Relaxed structures: P63mc GaN(11-20) on C2/c NdNbO4(010)

1 cell of GaN(11-20) on 1 of NdNbO4(010), with [0001] along [001]; the film is strained by +2.9% and −4.5% in the plane and +0.7% along its normal. The learned potential PET-MAD placed the film on the substrate, for up to three pairs of terminations. DFT then relaxed up to 6 Å on each side of the interface, with the rest of the substrate held and the rest of the film rigid, and the same atoms of each slab alone.

The interface (24 Ga, 24 N, 8 Nb, 8 Nd and 32 O atoms), relaxed in r2SCAN+rVV10:
96
Lattice="5.1568 0 0 0.4065 5.4473 0 0 0 56" pbc="T T F"
O 2.911 1.066 7.607
O 5.232 4.4 7.608
Nd 1.49 2.729 8.483
Nb 3.866 0.007 8.742
O 5.106 1.259 9.545
O 3.04 4.194 9.544
O 2.456 1.32 10.339
O 0.532 4.132 10.339
Nb 1.289 0.003 11.114
Nd 4.072 2.727 11.447
O 0.121 0.816 12.297
O 2.858 4.633 12.299
O 2.678 1.895 13.361
O 0.307 3.552 13.361
Nd 3.868 0 14.241
Nb 1.492 2.724 14.517
O 0.352 1.416 15.334
O 2.633 4.031 15.334
O 2.93 1.416 16.067
O 5.211 4.031 16.067
Nb 4.071 2.724 16.884
Nd 1.289 0 17.16
O 5.256 1.895 18.04
O 2.886 3.552 18.04
O 2.682 0.829 19.004
O 5.459 4.619 19.004
Nd 1.492 2.724 19.884
Nb 3.868 0 20.16
O 5.008 1.308 20.977
O 3.134 4.14 20.977
O 2.43 1.308 21.71
O 0.555 4.14 21.71
Nb 1.289 0 22.527
Nd 4.071 2.724 22.803
O 0.104 0.829 23.683
O 2.881 4.619 23.683
O 2.632 1.871 24.597
O 5.357 3.499 24.735
Nd 3.877 0.035 25.553
Nb 1.516 2.718 25.8
O 2.382 4.251 26.437
O 0.276 1.585 26.806
O 2.874 1.549 27.22
O 4.937 4.116 27.652
Nd 1.354 0.079 28.339
Nb 4.061 2.628 28.416
O 2.394 3.181 29.11
O 4.598 1.045 29.336
N 4.873 3.567 30.527
N 2.401 5.433 30.696
Ga 1.62 3.662 30.792
Ga 4.299 5.388 30.758
Ga 4.181 2.713 32.181
Ga 1.439 0.898 32.26
N 4.654 0.853 32.282
N 2.232 2.679 32.283
N 4.863 3.574 33.824
Ga 1.655 3.625 33.874
N 2.416 5.419 33.872
Ga 4.359 5.439 33.873
Ga 4.165 2.717 35.44
Ga 1.445 0.897 35.461
N 4.658 0.856 35.462
N 2.218 2.691 35.46
Ga 1.65 3.616 37.052
N 4.861 3.578 37.051
N 2.417 5.416 37.052
Ga 4.364 5.439 37.051
Ga 1.447 0.892 38.654
N 4.658 0.855 38.653
N 2.214 2.692 38.654
Ga 4.16 2.715 38.653
Ga 1.65 3.616 40.256
N 4.861 3.578 40.255
N 2.417 5.416 40.256
Ga 4.364 5.439 40.255
Ga 1.447 0.892 41.858
N 4.658 0.855 41.857
N 2.214 2.692 41.858
Ga 4.16 2.715 41.857
Ga 1.65 3.616 43.46
N 4.861 3.578 43.459
N 2.417 5.416 43.46
Ga 4.364 5.439 43.459
Ga 1.446 0.899 45.038
Ga 4.15 2.708 45.035
N 4.655 0.846 45.063
N 2.203 2.702 45.064
Ga 1.639 3.639 46.693
N 4.85 3.571 46.664
N 2.434 5.411 46.654
Ga 4.375 5.423 46.702
Ga 1.351 1.079 48.039
Ga 4.002 2.528 48.038
N 4.703 0.833 48.268
N 2.196 2.717 48.268

The strained slab of P63mc GaN(11-20) alone (24 Ga and 24 N atoms), relaxed in r2SCAN+rVV10:
48
Lattice="5.1568 0 0 0.4065 5.4473 0 0 0 30.72" pbc="T T F"
N 4.913 3.54 6.55
N 2.408 5.415 6.553
Ga 1.562 3.775 6.768
Ga 4.217 5.237 6.766
Ga 1.446 0.892 8.123
Ga 4.181 2.678 8.111
N 4.659 0.828 8.153
N 2.24 2.664 8.164
N 4.867 3.548 9.756
Ga 1.657 3.603 9.776
N 2.416 5.405 9.758
Ga 4.361 5.41 9.776
N 4.663 0.834 11.358
Ga 1.451 0.874 11.356
N 2.224 2.669 11.361
Ga 4.169 2.695 11.353
Ga 1.656 3.595 12.955
N 4.866 3.558 12.954
N 2.423 5.395 12.955
Ga 4.369 5.418 12.954
N 4.663 0.834 14.556
Ga 1.452 0.872 14.557
N 2.22 2.672 14.556
Ga 4.166 2.695 14.555
Ga 1.656 3.595 16.159
N 4.866 3.558 16.157
N 2.423 5.395 16.158
Ga 4.369 5.418 16.157
N 4.663 0.834 17.759
Ga 1.452 0.872 17.76
N 2.22 2.672 17.76
Ga 4.166 2.695 17.759
Ga 1.656 3.595 19.362
N 4.866 3.558 19.361
N 2.423 5.395 19.362
Ga 4.369 5.418 19.361
Ga 1.452 0.879 20.941
Ga 4.156 2.688 20.937
N 4.661 0.826 20.965
N 2.208 2.682 20.967
Ga 1.644 3.619 22.596
N 4.855 3.55 22.566
N 2.44 5.391 22.556
Ga 4.381 5.402 22.605
Ga 1.356 1.059 23.942
Ga 4.007 2.508 23.941
N 4.709 0.813 24.17
N 2.201 2.697 24.171
